Relaxed crystal structures

Te7O6F30 (P-1), relaxed in r2SCAN+rVV10:
{"group": "P-1", "cell": {"a": 8.507, "b": 8.746, "c": 8.763, "alpha": 114.68, "beta": 99.55, "gamma": 99.38}, "sites": [["Te", "1a", 0, 0, 0], ["Te", "2i", 0.2416, 0.7521, 0.756], ["Te", "2i", 0.2447, 0.079, 0.4072], ["Te", "2i", 0.2501, 0.407, 0.0846], ["O", "2i", 0.0534, 0.2284, 0.0149], ["O", "2i", 0.1241, 0.9263, 0.8305], ["O", "2i", 0.1964, 0.0595, 0.1786], ["F", "2i", 0.0531, 0.5762, 0.6836], ["F", "2i", 0.0543, 0.9118, 0.3542], ["F", "2i", 0.1294, 0.5688, 0.1479], ["F", "2i", 0.1367, 0.2515, 0.4844], ["F", "2i", 0.1981, 0.7444, 0.5402], ["F", "2i", 0.2079, 0.39, 0.8648], ["F", "2i", 0.2882, 0.7564, 0.9707], ["F", "2i", 0.2962, 0.4321, 0.3078], ["F", "2i", 0.2974, 0.1004, 0.6283], ["F", "2i", 0.3567, 0.5866, 0.68], ["F", "2i", 0.3567, 0.9094, 0.3383], ["F", "2i", 0.3744, 0.248, 0.0213], ["F", "2i", 0.4322, 0.9232, 0.823], ["F", "2i", 0.4367, 0.5826, 0.1505], ["F", "2i", 0.4365, 0.2444, 0.4628]]}

SiTe4O4F20 (I-4), relaxed in r2SCAN+rVV10:
{"group": "I-4", "cell": {"a": 13.089, "c": 5.303}, "sites": [["Si", "2a", 0, 0, 0], ["Te", "8g", 0.2349, 0.049, 0.1745], ["O", "8g", 0.0932, 0.0272, 0.1899], ["F", "8g", 0.3735, 0.0707, 0.1671], ["F", "8g", 0.2199, 0.1691, 0.3489], ["F", "8g", 0.2549, 0.9297, -0.003], ["F", "8g", 0.2483, 0.9788, 0.4722], ["F", "8g", 0.223, 0.1179, 0.8727]]}

Li2Te·2H2O (Cmmm), relaxed in r2SCAN+rVV10:
{"group": "Cmmm", "cell": {"a": 6.126, "b": 8.442, "c": 4.383}, "sites": [["Te", "2c", 0.5, 0, 0.5], ["Li", "4g", 0.2234, 0, 0], ["O", "4i", 0, 0.1682, 0], ["H", "8n", 0, 0.2409, 0.176]]}

Si2OTeF4 (Cmcm), relaxed in r2SCAN+rVV10:
{"group": "Cmcm", "cell": {"a": 8.325, "b": 5.205, "c": 12.942}, "sites": [["O", "4a", 0, 0, 0], ["Te", "4c", 0, 0.1236, 0.25], ["Si", "8f", 0, 0.8266, 0.1022], ["F", "16h", 0.1495, 0.6395, 0.0983]]}

Na3(OH)Te (R3m), relaxed in r2SCAN+rVV10:
{"group": "R3m", "cell": {"a": 6.993, "c": 7.631}, "sites": [["Te", "3a", 0, 0, 0], ["O", "3a", 0, 0, 0.5246], ["H", "3a", 0, 0, 0.652], ["Na", "9b", 0.4863, 0.5137, 0.0099]]}
